Relaxed point defects in In7Te10 (R32)

Each is one defect in a periodic cell, named by the atoms that it adds and removes. Nearby atoms may have rearranged, and its site needn't be the most stable one. Unless it was free, the lattice is the bulk crystal's, which may come from another functional.

One interstitial Mg atom (In28MgTe40), relaxed in r2SCAN+rVV10:
69
Lattice="-7.4991 -12.9888 0 -14.9981 0 0 0 -8.6592 -12.6777" pbc="T T T"
Te -10.394 -16.401 -12.664
Te -7.394 -12.993 -12.648
Te -11.905 -19.926 -11.474
In -14.744 -19.831 -11.545
Te -18.629 -18.646 -11.479
In -17.237 -16.203 -11.512
In -12.837 -15.862 -11.475
Te -14.192 -13.361 -11.465
In -14.98 -8.715 -11.313
Mg -6.138 -17.398 -11.246
In -11.818 -11.81 -11.163
In -4.298 -9.784 -11.14
Te -8.162 -19.134 -10.31
Te -12.375 -9.207 -10.258
Te -16.762 -10.636 -10.216
Te -6.087 -15.123 -9.68
In -9.123 -16.037 -9.493
Te -6.228 -10.892 -9.536
Te -9.922 -12.828 -9.424
Te -8.221 -6.856 -8.876
Te -12.372 -16.693 -8.775
Te -16.736 -15.346 -8.832
In -19.277 -16.214 -7.95
In -11.857 -14.057 -7.861
In -6.255 -8.658 -7.939
In -15 -17.323 -7.773
In -14.713 -6.156 -7.655
Te -14.234 -12.549 -7.584
In -12.841 -10.061 -7.572
In -17.243 -9.748 -7.555
Te -3.73 -7.336 -7.603
Te -11.873 -6.066 -7.596
Te -7.451 -12.955 -6.415
Te -10.432 -9.492 -6.372
Te -17.932 -12.105 -6.322
Te -14.944 -8.633 -6.306
Te -1.378 -4.359 -6.34
Te -19.392 -15.606 -5.159
In -7.216 -15.482 -5.167
Te -6.712 -9.039 -5.15
Te -11.239 -14.248 -5.09
In -9.725 -11.836 -5.12
In -5.342 -11.526 -5.137
In -7.459 -4.359 -4.994
In -13.797 -12.97 -4.778
In -4.306 -7.516 -4.805
In -11.797 -5.468 -4.81
Te -15.732 -14.828 -3.901
Te -9.248 -6.29 -3.893
Te -4.865 -4.883 -3.946
Te -13.72 -10.748 -3.18
Te -17.368 -8.664 -3.229
Te -13.718 -6.564 -3.183
Te -19.873 -12.403 -2.472
Te -0.719 -2.525 -2.516
Te -9.219 -11.012 -2.446
In -11.772 -11.857 -1.585
In -19.253 -9.778 -1.564
In -13.739 -4.329 -1.594
In -7.447 -12.997 -1.413
Te -6.639 -8.262 -1.319
In -5.302 -5.795 -1.263
Te -11.206 -3.006 -1.261
Te -4.383 -1.713 -1.259
In -9.677 -5.392 -1.246
In -7.223 -1.8 -1.233
Te -16.42 -12.966 -0.094
Te -14.9 -8.614 -0.088
Te -17.879 -5.188 -0.105

One interstitial Mg atom (In28MgTe40, charge +1, atomic moments summing to 0.6 μB), relaxed in r2SCAN+rVV10:
69
Lattice="-7.4991 -12.9888 0 -14.9981 0 0 0 -8.6592 -12.6777" pbc="T T T"
Te -7.576 -12.927 -12.553
Te -10.545 -16.429 -12.546
Te -12.036 -19.914 -11.438
In -14.864 -19.755 -11.425
In -17.422 -16.193 -11.392
In -12.973 -15.847 -11.424
Te -14.335 -13.353 -11.402
Te -18.873 -18.592 -11.304
In -15.1 -8.699 -11.229
In -6.41 -17.313 -11.085
In -11.917 -11.854 -11.101
In -4.434 -9.775 -11.076
Te -8.366 -19.16 -10.172
Te -12.473 -9.222 -10.239
Te -16.905 -10.641 -10.13
Te -9.973 -12.965 -9.495
Te -6.369 -10.865 -9.463
Te -6.367 -15.118 -9.431
Te -12.515 -16.776 -8.763
Te -8.365 -6.889 -8.794
Te -16.86 -15.329 -8.723
In -19.398 -16.217 -7.856
In -11.844 -14.172 -7.906
In -6.357 -8.648 -7.835
In -15.108 -17.33 -7.72
Te -14.245 -12.606 -7.617
In -12.913 -10.088 -7.568
In -17.286 -9.695 -7.501
Te -3.83 -7.33 -7.476
In -14.831 -6.105 -7.528
Te -11.996 -6.067 -7.51
Te -7.503 -12.98 -6.375
Te -10.555 -9.502 -6.282
Te -14.995 -8.651 -6.252
Te -1.54 -4.333 -6.315
Te -17.956 -11.977 -6.028
Te -19.512 -15.615 -5.061
In -7.339 -15.535 -5.112
Te -11.256 -14.331 -5.098
In -9.807 -11.878 -5.121
In -5.531 -11.549 -4.972
Te -6.839 -9.031 -5.044
In -13.784 -13.102 -4.864
In -7.568 -4.466 -4.942
In -4.418 -7.559 -4.689
In -11.923 -5.477 -4.724
Te -15.791 -14.853 -3.913
Te -9.386 -6.307 -3.787
Te -4.983 -4.921 -3.834
Te -13.77 -10.782 -3.314
In -16.82 -11.422 -3.102
Te -13.874 -6.562 -3.128
Te -17.568 -8.52 -2.856
Te -0.869 -2.554 -2.461
Te -9.372 -11.039 -2.425
Te -20.039 -12.333 -2.323
In -11.906 -11.886 -1.529
In -13.874 -4.335 -1.526
In -7.641 -13.043 -1.334
Mg -19.581 -9.735 -1.349
Te -6.901 -8.196 -1.168
Te -11.343 -3.017 -1.214
In -7.347 -1.829 -1.232
Te -4.514 -1.725 -1.201
In -5.487 -5.762 -1.136
In -9.855 -5.431 -1.125
Te -16.514 -12.815 -0.213
Te -15.092 -8.595 -0.005
Te -3.037 -5.186 -0.015

One interstitial O atom (In28OTe40, charge -2), loosely relaxed in r2SCAN+rVV10:
69
Lattice="-7.4991 -12.9888 0 -14.9981 0 0 0 -8.6592 -12.6777" pbc="T T T"
Te -7.387 -13.02 -12.595
Te -10.413 -16.401 -12.537
O -4.704 -15.535 -11.695
In -17.617 -16.01 -11.618
In -14.821 -19.795 -11.52
Te -18.67 -18.757 -11.461
In -12.927 -15.899 -11.516
Te -11.971 -19.905 -11.438
Te -14.237 -13.365 -11.416
In -15.035 -8.687 -11.268
In -6.051 -17.115 -11.236
In -11.822 -11.892 -11.101
In -4.362 -9.756 -11.102
Te -8.178 -19.103 -10.362
Te -12.425 -9.264 -10.254
Te -16.83 -10.626 -10.195
Te -9.91 -12.978 -9.452
Te -6.328 -10.845 -9.523
Te -6.8 -15.636 -8.955
Te -16.922 -15.281 -8.907
Te -12.51 -16.71 -8.795
Te -8.294 -6.824 -8.84
In -19.348 -16.212 -7.871
In -11.852 -14.12 -7.881
In -6.315 -8.623 -7.9
In -15.136 -17.236 -7.791
In -14.801 -5.862 -7.71
Te -14.244 -12.573 -7.575
In -12.92 -10.047 -7.565
Te -3.786 -7.324 -7.568
In -17.273 -9.727 -7.516
Te -11.944 -6.093 -7.533
Te -7.516 -12.956 -6.365
Te -18.062 -12.124 -6.405
Te -14.984 -8.533 -6.392
Te -10.506 -9.523 -6.343
Te -1.495 -4.603 -5.919
In -7.315 -15.534 -5.189
Te -19.47 -15.638 -5.066
Te -11.299 -14.293 -5.077
In -9.809 -11.871 -5.092
In -5.401 -11.516 -5.097
Te -6.777 -9.036 -5.119
In -7.518 -4.322 -5.002
In -13.823 -12.966 -4.775
In -4.377 -7.457 -4.751
In -11.874 -5.502 -4.755
Te -15.778 -14.8 -3.874
Te -9.291 -6.26 -3.882
Te -5.024 -4.896 -3.844
Te -17.465 -8.8 -3.296
Te -13.809 -10.752 -3.155
Te -13.715 -6.614 -3.06
Te -19.928 -12.423 -2.454
Te -0.726 -2.445 -2.495
Te -9.312 -11.006 -2.427
In -11.862 -11.849 -1.547
In -19.33 -9.806 -1.525
In -13.823 -4.325 -1.548
In -7.497 -12.947 -1.365
Te -6.724 -8.283 -1.378
In -9.688 -5.447 -1.187
Te -11.234 -3.058 -1.203
In -7.258 -1.847 -1.206
Te -4.42 -1.698 -1.222
In -5.128 -5.878 -0.886
Te -17.422 -5.193 -0.709
Te -15.061 -8.613 -0.03
Te -8.947 -0.027 -0.028

One interstitial O atom (In28OTe40), loosely relaxed in r2SCAN+rVV10:
69
Lattice="-7.4991 -12.9888 0 -14.9981 0 0 0 -8.6592 -12.6777" pbc="T T T"
O -6.95 -20.692 -12.67
Te -10.471 -16.43 -12.611
Te -7.45 -12.977 -12.627
Te -11.945 -19.911 -11.51
In -14.786 -19.822 -11.545
In -17.322 -16.208 -11.457
Te -18.791 -18.64 -11.446
In -12.892 -15.876 -11.433
Te -14.24 -13.371 -11.393
In -4.353 -9.761 -11.172
In -6.341 -17.37 -11.127
In -11.857 -11.813 -11.059
In -14.958 -8.433 -10.859
Te -16.741 -10.532 -10.342
Te -12.355 -9.195 -10.107
Te -8.396 -18.934 -9.988
Te -6.268 -10.874 -9.555
Te -6.244 -15.1 -9.549
Te -9.926 -12.981 -9.488
Te -8.294 -6.86 -8.879
Te -12.436 -16.761 -8.766
Te -16.787 -15.389 -8.779
In -6.308 -8.64 -7.958
In -19.354 -16.188 -7.892
In -11.831 -14.142 -7.887
In -15.029 -17.363 -7.731
Te -14.228 -12.599 -7.582
In -17.263 -9.746 -7.633
Te -3.769 -7.341 -7.607
In -12.89 -10.1 -7.481
Te -11.974 -6.041 -7.513
In -14.807 -6.066 -7.384
Te -18.017 -12.157 -6.585
Te -7.504 -13.016 -6.417
Te -10.481 -9.498 -6.341
Te -15.025 -8.677 -6.261
Te -1.522 -4.371 -6.078
In -5.353 -11.52 -5.3
In -9.797 -11.878 -5.189
Te -6.74 -9.051 -5.163
Te -19.472 -15.588 -5.095
Te -11.28 -14.294 -5.087
In -7.311 -15.492 -5.043
In -7.537 -4.383 -4.954
In -13.825 -13.008 -4.784
In -4.334 -7.53 -4.808
In -11.838 -5.441 -4.724
Te -15.798 -14.83 -3.904
Te -4.946 -4.916 -3.912
Te -9.307 -6.29 -3.813
Te -13.779 -10.784 -3.176
Te -17.431 -8.605 -3.153
Te -13.786 -6.524 -3.12
Te -19.687 -12.393 -2.696
Te -9.281 -10.964 -2.566
Te -0.737 -2.431 -2.327
In -7.305 -12.823 -1.811
In -11.788 -11.868 -1.62
In -19.339 -9.827 -1.571
In -13.767 -4.309 -1.5
Te -6.733 -8.286 -1.25
Te -4.454 -1.722 -1.277
In -5.372 -5.792 -1.228
Te -11.254 -2.985 -1.175
In -7.296 -1.796 -1.242
In -9.769 -5.409 -1.144
Te -15.001 -8.605 -0.055
Te -16.478 -12.974 -0.041
Te -17.975 -5.176 -0.016

One interstitial O atom (In28OTe40, charge -1, atomic moments summing to 0.6 μB), loosely relaxed in r2SCAN+rVV10:
69
Lattice="-7.4991 -12.9888 0 -14.9981 0 0 0 -8.6592 -12.6777" pbc="T T T"
Te -15.031 -17.313 -12.653
Te -8.939 -8.724 -12.659
Te -10.41 -16.422 -12.56
Te -7.357 -13.033 -12.581
O -4.679 -15.477 -11.766
In -17.631 -16.097 -11.672
In -14.794 -19.844 -11.493
Te -18.72 -18.777 -11.466
In -12.896 -15.909 -11.485
Te -11.95 -19.913 -11.427
Te -14.233 -13.392 -11.428
In -6.049 -17.061 -11.251
In -15.022 -8.675 -11.23
In -11.828 -11.883 -11.079
In -4.359 -9.756 -11.079
Te -8.183 -19.084 -10.372
Te -16.825 -10.624 -10.167
Te -12.42 -9.264 -10.229
Te -9.921 -13.009 -9.456
Te -6.289 -10.867 -9.468
Te -6.803 -15.641 -8.958
Te -16.963 -15.221 -9.011
Te -12.524 -16.71 -8.764
Te -8.309 -6.813 -8.834
In -19.336 -16.194 -7.872
In -11.867 -14.114 -7.866
In -6.324 -8.605 -7.902
In -15.188 -17.181 -7.846
In -14.79 -5.765 -7.739
Te -14.246 -12.55 -7.557
Te -3.795 -7.291 -7.567
In -12.917 -10.025 -7.528
In -17.237 -9.666 -7.514
Te -11.933 -6.068 -7.547
Te -7.514 -12.993 -6.355
Te -10.475 -9.524 -6.353
Te -14.959 -8.465 -6.393
Te -17.892 -11.928 -6.083
Te -1.503 -4.588 -5.907
Te -19.466 -15.627 -5.069
In -7.32 -15.548 -5.117
Te -11.299 -14.297 -5.067
In -9.816 -11.879 -5.102
In -5.434 -11.518 -5.119
Te -6.793 -9.027 -5.116
In -7.628 -4.262 -5.054
In -13.814 -12.956 -4.762
In -4.456 -7.393 -4.792
In -11.873 -5.496 -4.769
Te -9.297 -6.246 -3.882
Te -5.124 -4.84 -3.898
Te -15.798 -14.756 -3.849
Te -17.502 -8.587 -3.168
Te -13.782 -10.747 -3.137
Te -13.68 -6.623 -3.051
Te -19.932 -12.449 -2.474
Te -9.301 -11.05 -2.431
Te -0.708 -2.494 -2.41
In -11.845 -11.869 -1.536
In -19.401 -9.858 -1.519
In -13.733 -4.336 -1.536
Te -6.78 -8.322 -1.385
In -7.49 -12.965 -1.325
Te -17.379 -5.758 -1.298
In -9.672 -5.45 -1.173
Te -11.193 -3.044 -1.178
In -7.249 -1.856 -1.2
Te -4.411 -1.734 -1.193
In -5.208 -5.93 -0.992

One interstitial Fe atom (FeIn28Te40, charge +2, atomic moments summing to 3.6 μB), loosely relaxed in r2SCAN+rVV10:
69
Lattice="-7.4991 -12.9888 0 -14.9981 0 0 0 -8.6592 -12.6777" pbc="T T T"
Te -7.375 -12.97 -12.64
Te -10.166 -16.196 -11.874
In -14.779 -19.883 -11.485
Te -18.674 -18.664 -11.499
In -17.22 -16.215 -11.523
Te -11.952 -19.951 -11.425
Te -14.24 -13.403 -11.403
In -14.959 -8.926 -11.391
In -6.232 -17.471 -11.3
In -12.926 -15.924 -11.262
In -11.826 -11.925 -11.07
In -4.353 -9.817 -11.114
Te -8.193 -19.303 -10.428
Te -16.824 -10.686 -10.18
Te -12.383 -9.301 -10.214
Te -6.244 -15.105 -9.806
Fe -8.917 -15.47 -9.512
Te -6.306 -10.9 -9.515
Te -9.953 -12.973 -9.218
Te -16.872 -15.36 -8.813
Te -8.338 -6.917 -8.848
Te -12.624 -16.751 -8.576
In -19.413 -16.214 -7.948
In -6.326 -8.674 -7.907
In -12.005 -14.138 -7.715
In -14.821 -6.175 -7.744
In -15.268 -17.406 -7.632
Te -3.798 -7.344 -7.609
Te -11.983 -6.053 -7.6
Te -14.325 -12.537 -7.519
In -12.941 -10.044 -7.502
In -17.333 -9.764 -7.542
Te -8.928 -16.903 -7.15
Te -7.536 -12.867 -6.373
Te -10.477 -9.508 -6.407
Te -17.991 -12.116 -6.296
Te -15.062 -8.564 -6.287
In -7.383 -15.439 -5.261
Te -19.546 -15.602 -5.184
In -9.846 -11.815 -5.054
In -5.387 -11.514 -5.105
Te -6.771 -9.031 -5.105
Te -11.33 -14.242 -4.972
In -7.629 -4.425 -4.852
In -4.358 -7.528 -4.812
In -11.906 -5.463 -4.783
In -13.919 -12.986 -4.715
Te -4.947 -4.889 -3.978
Te -15.865 -14.846 -3.851
Te -9.413 -6.378 -3.736
Te -17.41 -8.651 -3.215
Te -13.826 -6.585 -3.175
Te -13.787 -10.753 -3.137
Te -0.807 -2.657 -2.599
Te -19.923 -12.492 -2.475
Te -9.274 -11.034 -2.38
In -19.272 -9.874 -1.625
In -7.529 -13.114 -1.491
In -11.84 -11.874 -1.541
In -13.78 -4.375 -1.546
Te -6.663 -8.281 -1.366
In -5.311 -5.775 -1.298
Te -11.232 -3.083 -1.161
In -7.278 -1.77 -1.225
Te -4.438 -1.728 -1.233
In -9.681 -5.46 -1.076
Te -14.876 -8.654 -0.053
Te -16.488 -12.98 -0.04
Te -17.957 -5.177 -0.008

One interstitial Fe atom (FeIn28Te40, charge +4, atomic moments summing to 3.6 μB), loosely relaxed in r2SCAN+rVV10:
69
Lattice="-7.4991 -12.9888 0 -14.9981 0 0 0 -8.6592 -12.6777" pbc="T T T"
Te -9.044 -8.79 -12.359
Te -10.32 -16.148 -12.336
Te -12.016 -19.904 -11.477
Te -4.092 -14.168 -11.474
Te -14.301 -13.316 -11.518
In -14.855 -19.809 -11.409
Te -18.748 -18.792 -11.389
In -12.996 -15.819 -11.393
In -15.123 -8.928 -11.44
In -6.342 -17.707 -11.238
In -17.296 -16.363 -11.238
In -11.892 -11.781 -11.233
In -4.487 -9.767 -11.113
Fe -8.766 -14.494 -10.985
Te -8.383 -19.372 -10.347
Te -12.519 -9.214 -10.312
Te -16.951 -10.693 -10.22
Te -6.269 -15.343 -9.583
Te -9.929 -12.732 -9.451
Te -6.282 -10.885 -9.385
Te -12.338 -16.742 -8.802
Te -16.58 -15.394 -8.658
Te -8.237 -6.817 -8.719
In -11.816 -14.129 -7.914
In -19.085 -16.277 -7.798
In -6.267 -8.632 -7.825
In -14.715 -6.263 -7.759
Te -14.185 -12.537 -7.729
In -14.826 -17.399 -7.552
In -12.895 -10.007 -7.601
In -17.316 -9.748 -7.559
Te -11.877 -6.103 -7.62
Te -8.32 -16.656 -7.518
Te -3.743 -7.294 -7.473
Te -7.431 -12.838 -6.436
Te -10.459 -9.494 -6.434
Te -15.011 -8.613 -6.277
Te -17.882 -12.071 -6.217
In -7.22 -15.369 -5.249
In -9.78 -11.843 -5.192
Te -19.411 -15.613 -5.094
Te -11.233 -14.292 -5.143
In -5.318 -11.48 -5.104
In -13.821 -13.099 -4.99
Te -6.729 -9.019 -5.034
In -11.844 -5.505 -4.814
In -7.32 -4.435 -4.767
In -4.301 -7.566 -4.685
Te -15.805 -14.859 -4.023
Te -9.279 -6.356 -3.896
Te -4.763 -4.97 -3.608
Te -13.704 -6.642 -3.149
Te -14.002 -11.16 -2.961
Te -17.379 -8.653 -3.039
Te -0.874 -2.66 -2.705
Te -19.949 -12.491 -2.471
Te -9.281 -11.05 -2.504
In -13.816 -4.333 -1.659
In -14.778 -13.726 -1.644
In -7.569 -13.134 -1.54
In -11.706 -11.98 -1.539
In -19.285 -9.909 -1.533
In -9.831 -5.304 -1.377
Te -6.785 -8.464 -1.28
Te -11.326 -2.932 -1.331
Te -4.639 -1.798 -1.201
In -5.652 -5.903 -1.107
Te -15.051 -8.586 -0.046
Te -7.609 -4.191 -0.032

One interstitial Fe atom (FeIn28Te40, atomic moments summing to 2.3 μB), relaxed in r2SCAN+rVV10:
69
Lattice="-7.4991 -12.9888 0 -14.9981 0 0 0 -8.6592 -12.6777" pbc="T T T"
Te -7.439 -12.937 -12.644
Te -10.173 -16.176 -11.863
In -14.789 -19.867 -11.488
Te -18.683 -18.655 -11.481
In -17.237 -16.198 -11.468
Te -11.957 -19.939 -11.431
Te -14.229 -13.362 -11.424
In -14.938 -8.927 -11.361
In -6.262 -17.473 -11.271
In -12.919 -15.884 -11.288
In -11.666 -11.949 -11.153
In -4.352 -9.804 -11.133
Te -8.215 -19.32 -10.423
Te -16.834 -10.698 -10.186
Te -12.365 -9.303 -10.236
Te -6.295 -15.088 -9.895
Fe -8.916 -15.424 -9.501
Te -6.291 -10.886 -9.515
Te -9.908 -12.97 -9.109
Te -16.884 -15.361 -8.779
Te -8.346 -6.929 -8.849
Te -12.628 -16.769 -8.597
In -19.518 -16.108 -7.871
In -6.323 -8.668 -7.892
In -15.268 -17.398 -7.658
In -11.983 -14.157 -7.746
In -14.811 -6.154 -7.722
Te -3.792 -7.343 -7.598
Te -11.969 -6.04 -7.593
Te -14.301 -12.528 -7.541
In -12.911 -10.037 -7.548
In -17.315 -9.766 -7.545
Te -8.926 -16.898 -7.159
Te -7.484 -12.907 -6.373
Te -17.988 -12.118 -6.303
Te -10.536 -9.467 -6.278
Te -15.041 -8.596 -6.305
In -7.322 -15.511 -5.29
In -9.815 -11.85 -5.1
In -5.376 -11.541 -5.073
Te -6.759 -9.042 -5.093
Te -19.496 -15.621 -4.997
Te -11.323 -14.268 -4.98
In -7.642 -4.455 -4.878
In -13.878 -12.979 -4.752
In -4.358 -7.525 -4.797
In -11.885 -5.481 -4.788
Te -15.839 -14.839 -3.915
Te -4.975 -4.901 -3.945
Te -9.398 -6.388 -3.715
Te -17.419 -8.682 -3.217
Te -13.804 -6.603 -3.162
Te -13.797 -10.772 -3.131
Te -0.829 -2.667 -2.631
Te -19.929 -12.471 -2.427
Te -9.255 -11.078 -2.398
In -11.831 -11.875 -1.551
In -19.294 -9.842 -1.592
In -13.799 -4.367 -1.556
In -7.536 -13.166 -1.465
Te -6.695 -8.29 -1.36
Te -11.275 -3.041 -1.359
In -7.305 -1.771 -1.269
In -5.36 -5.772 -1.241
Te -4.451 -1.725 -1.249
In -9.775 -5.437 -1.059
Te -17.919 -5.21 -0.087
Te -16.49 -12.973 -0.043
Te -14.912 -8.642 -0.032

One interstitial Fe atom (FeIn28Te40, charge -2, atomic moments summing to 3.5 μB), relaxed in r2SCAN+rVV10:
69
Lattice="-7.4991 -12.9888 0 -14.9981 0 0 0 -8.6592 -12.6777" pbc="T T T"
Te -14.894 -17.265 -12.661
Te -10.105 -16.419 -11.598
In -14.804 -19.86 -11.514
Te -18.691 -18.621 -11.515
In -17.253 -16.162 -11.455
Te -11.967 -19.982 -11.422
Te -14.054 -13.372 -11.424
In -11.329 -12.008 -11.386
In -6.301 -17.501 -11.329
In -14.816 -9.029 -11.343
In -12.831 -15.923 -11.216
In -4.372 -9.847 -11.147
Te -8.156 -19.43 -10.434
Te -16.833 -10.724 -10.204
Te -12.263 -9.386 -10.236
Te -6.353 -15.1 -10.012
Te -6.331 -10.891 -9.527
Fe -8.916 -15.492 -9.426
Te -9.894 -13.043 -9.005
Te -8.344 -6.919 -8.864
Te -16.913 -15.317 -8.797
Te -12.662 -16.804 -8.492
In -6.321 -8.657 -7.918
In -19.645 -15.9 -7.78
In -14.722 -6.161 -7.755
In -15.338 -17.354 -7.664
In -12.007 -14.187 -7.719
In -12.86 -10.062 -7.584
In -17.285 -9.758 -7.567
Te -3.779 -7.347 -7.624
Te -11.925 -5.935 -7.627
Te -14.297 -12.522 -7.535
Te -8.849 -16.949 -7.08
Te -7.456 -12.921 -6.358
Te -18.001 -12.087 -6.307
Te -14.999 -8.599 -6.341
Te -10.56 -9.473 -6.189
In -7.249 -15.511 -5.232
In -9.788 -11.878 -5.092
In -5.388 -11.488 -5.071
Te -6.78 -8.996 -5.126
Te -11.323 -14.268 -4.939
In -7.68 -4.457 -4.904
Te -19.449 -15.575 -4.82
In -4.372 -7.488 -4.816
In -11.804 -5.455 -4.815
In -13.859 -12.947 -4.748
Te -15.818 -14.805 -3.961
Te -5.012 -4.883 -3.953
Te -9.363 -6.369 -3.752
Te -17.405 -8.614 -3.249
Te -13.729 -6.576 -3.177
Te -13.766 -10.751 -3.112
Te -0.858 -2.713 -2.612
Te -19.919 -12.384 -2.435
Te -9.238 -11.162 -2.356
Te -11.394 -2.743 -1.652
In -19.305 -9.749 -1.626
In -13.721 -4.329 -1.553
In -11.834 -11.925 -1.542
In -7.48 -13.253 -1.445
Te -6.731 -8.268 -1.413
In -7.413 -1.847 -1.265
Te -4.53 -1.767 -1.251
In -5.493 -5.692 -1.212
In -10.232 -5.526 -0.996
Te -16.521 -12.94 -0.084
Te -2.996 -5.207 -0.101
Te -7.657 -4.321 -0.016

One interstitial Fe atom (FeIn28Te40, charge -4, atomic moments summing to 2.4 μB), loosely relaxed in r2SCAN+rVV10:
69
Lattice="-7.4991 -12.9888 0 -14.9981 0 0 0 -8.6592 -12.6777" pbc="T T T"
In -12.675 -15.807 -12.599
Te -7.4 -12.971 -12.59
Te -9.63 -16.883 -11.701
Te -14.348 -13.365 -11.61
In -14.797 -19.797 -11.501
Te -11.92 -19.978 -11.397
Te -19.057 -18.533 -11.365
In -17.377 -16.253 -11.417
In -11.987 -11.897 -11.181
In -15.143 -8.685 -11.245
In -6.855 -17.252 -11.093
In -4.364 -9.863 -11.085
Te -12.503 -9.27 -10.273
Te -16.834 -10.714 -10.146
Te -8.029 -19.437 -9.558
Te -9.977 -12.909 -9.603
Fe -10.442 -18.161 -9.452
Te -6.305 -10.95 -9.485
Te -12.778 -16.676 -9.43
Te -6.214 -15.116 -9.409
Te -8.347 -6.919 -8.864
Te -16.785 -15.447 -8.753
In -19.309 -16.359 -7.877
In -11.514 -14.518 -7.937
In -6.356 -8.697 -7.929
In -14.939 -17.421 -7.776
Te -14.042 -12.782 -7.655
In -12.896 -10.184 -7.611
Te -3.829 -7.334 -7.594
In -17.25 -9.745 -7.506
Te -11.874 -6.15 -7.423
Te -9.785 -16.729 -7.269
In -14.81 -5.916 -6.451
Te -7.532 -12.904 -6.418
Te -18.047 -12.094 -6.28
Te -10.535 -9.481 -6.35
Te -14.949 -8.936 -6.139
In -7.5 -15.788 -5.626
Te -19.515 -15.573 -5.147
In -9.768 -11.801 -5.09
In -5.467 -11.547 -5.092
Te -6.795 -8.998 -5.133
In -7.492 -4.405 -4.966
Te -11.285 -14.147 -4.917
In -13.811 -12.941 -4.835
In -4.403 -7.481 -4.754
In -11.626 -5.376 -4.707
Te -4.842 -4.812 -3.951
Te -15.736 -14.818 -3.916
Te -9.204 -6.24 -3.64
Te -17.447 -8.626 -3.188
Te -13.714 -6.442 -3.166
Te -13.752 -10.759 -3.137
Te -0.808 -2.445 -2.729
Te -19.974 -12.365 -2.409
Te -9.252 -10.931 -2.402
In -11.779 -11.862 -1.562
In -13.817 -4.08 -1.647
In -19.329 -9.75 -1.5
In -7.583 -13.028 -1.382
Te -6.631 -8.159 -1.442
In -5.337 -5.688 -1.257
Te -11.245 -2.947 -1.227
In -7.264 -1.853 -1.237
Te -4.395 -1.71 -1.213
In -9.938 -5.71 -0.711
Te -15.269 -8.752 -0.196
Te -17.92 -5.208 -0.031
Te -8.928 -0.042 -0.013

One interstitial Fe atom (FeIn28Te40, charge -3, atomic moments summing to 2.8 μB), relaxed in r2SCAN+rVV10:
69
Lattice="-7.4991 -12.9888 0 -14.9981 0 0 0 -8.6592 -12.6777" pbc="T T T"
Te -15.29 -17.183 -12.591
Te -7.35 -13.266 -12.467
Te -3.116 -13.15 -12.259
In -14.921 -19.789 -11.611
Te -18.926 -19.057 -11.577
Fe -5.084 -14.606 -11.613
Te -12.073 -19.923 -11.51
In -6.122 -17.05 -11.529
In -13.025 -15.934 -11.48
Te -14.266 -13.368 -11.396
In -17.84 -16.114 -11.264
In -14.799 -8.361 -11.299
In -4.229 -9.806 -11.217
In -11.829 -11.91 -11.078
Te -8.158 -18.843 -10.321
Te -16.604 -10.351 -10.272
Te -12.321 -9.267 -10.172
Te -9.928 -13.106 -9.486
Te -6.073 -10.938 -9.531
Te -6.128 -14.931 -9.206
Te -8.32 -6.875 -8.899
Te -12.449 -16.762 -8.797
Te -16.631 -15.309 -8.586
In -6.301 -8.652 -8.038
In -11.88 -14.154 -7.865
In -15.007 -17.409 -7.7
In -19.163 -16.092 -7.718
Te -3.759 -7.285 -7.664
In -14.716 -6.019 -7.676
Te -14.287 -12.627 -7.553
In -17.216 -9.658 -7.61
Te -11.887 -6 -7.551
In -12.908 -10.141 -7.534
Te -7.551 -13.028 -6.422
Te -17.907 -11.956 -6.255
Te -10.504 -9.556 -6.312
Te -14.951 -8.537 -6.327
Te -1.423 -4.339 -6.297
In -5.446 -11.532 -5.273
Te -6.778 -9.027 -5.245
In -7.249 -15.526 -5.07
Te -11.332 -14.325 -5.068
In -9.809 -11.92 -5.093
Te -19.425 -15.652 -4.906
In -4.401 -7.473 -4.912
In -7.5 -4.457 -4.921
In -13.901 -13.068 -4.751
In -11.854 -5.527 -4.737
Te -4.902 -4.911 -3.868
Te -15.776 -14.944 -3.802
Te -9.318 -6.352 -3.82
Te -13.898 -10.751 -3.277
Te -13.834 -6.567 -3.135
Te -17.645 -8.291 -2.896
Te -19.912 -12.572 -2.679
Te -9.397 -11.107 -2.421
Te -0.734 -2.527 -2.396
Te -6.887 -8.625 -1.791
In -12.013 -11.894 -1.626
In -19.463 -10.031 -1.597
In -13.737 -4.35 -1.504
In -7.445 -12.946 -1.397
In -4.82 -6.481 -1.423
Te -4.421 -1.721 -1.307
Te -11.172 -3.12 -1.17
In -9.636 -5.557 -1.073
In -7.248 -2.084 -1.074
Te -10.653 -7.903 -0.063
Te -8.954 -0.128 -0.065
